Relaxed point defects in Zn2Pt5Ge (Pbam)

Each is one defect in a periodic cell, named by the atoms that it adds and removes. Nearby atoms may have rearranged, and its site needn't be the most stable one. Unless it was free, the lattice is the bulk crystal's, which may come from another functional.

One interstitial H atom (Ge8HPt40Zn16), relaxed in r2SCAN with the lattice free:
65
Lattice="-5.5344 0.0012 -8.0127 5.5344 -0.0012 -8.0127 5.5366 -10.6326 0" pbc="T T T"
Pt 5.083 -7.777 -14.022
Pt 2.806 -5.347 -14.022
Pt 0.394 -2.819 -14.022
Pt -0.08 -0.048 -14.022
Pt 3.843 -9.517 -12.005
Zn 3.682 -6.849 -11.997
Pt 1.092 -6.426 -12.028
Pt 4.453 -4.208 -12.012
Zn 1.852 -3.779 -12.027
Zn -0.921 -1.557 -11.997
Pt 1.679 -1.095 -12.044
Zn 6.451 -9.105 -11.922
Pt 2.39 -8.114 -10.022
Pt 7.924 -8.115 -10.009
Pt 5.149 -7.814 -10.001
Ge 0.008 -5.315 -10.022
Pt 2.75 -5.301 -10.015
Ge 5.542 -5.316 -10.01
Pt 0.401 -2.82 -10.022
Pt -2.373 -2.496 -10.002
Pt 3.161 -2.497 -10.03
Ge -2.777 -0.001 -10.009
Pt -0.02 -0.018 -10.008
Ge 2.758 -0.002 -10.023
Zn 0.917 -9.104 -8.109
Pt 3.855 -9.512 -8.016
Pt 9.378 -9.518 -8.026
Zn 6.45 -9.091 -8.023
Zn -1.853 -6.848 -8.035
Zn 3.679 -6.842 -8.018
Pt 1.083 -6.427 -8.013
Pt 6.626 -6.428 -8.003
Pt -1.081 -4.207 -8.019
Pt 4.443 -4.209 -8.013
Zn 1.855 -3.768 -8.01
Zn 7.387 -3.78 -8.004
Zn -0.908 -1.551 -8.009
Zn 4.613 -1.558 -8.034
Pt -3.855 -1.094 -7.987
Pt 1.683 -1.111 -8.017
Pt 5.562 -10.616 -6.009
H 0.823 -9.085 -6.009
Pt 2.372 -8.146 -6.009
Pt 7.881 -8.15 -6.009
Pt 5.12 -7.8 -6.009
Ge 0.025 -5.292 -6.009
Pt 2.767 -5.319 -6.009
Ge 5.544 -5.309 -6.009
Pt 0.394 -2.803 -6.009
Pt -2.376 -2.542 -6.009
Pt 3.164 -2.497 -6.009
Ge -2.637 -0.054 -6.009
Ge 2.769 -0.002 -6.009
Pt 3.855 -9.512 -4.002
Zn 6.45 -9.091 -3.996
Zn 3.679 -6.842 -4.001
Pt 1.083 -6.427 -4.005
Pt 4.443 -4.209 -4.006
Zn 1.855 -3.768 -4.008
Zn -0.908 -1.551 -4.01
Pt 1.683 -1.111 -4.001
Pt 5.149 -7.814 -2.017
Pt 2.75 -5.301 -2.003
Pt 0.401 -2.82 -1.997
Pt -0.02 -0.018 -2.01
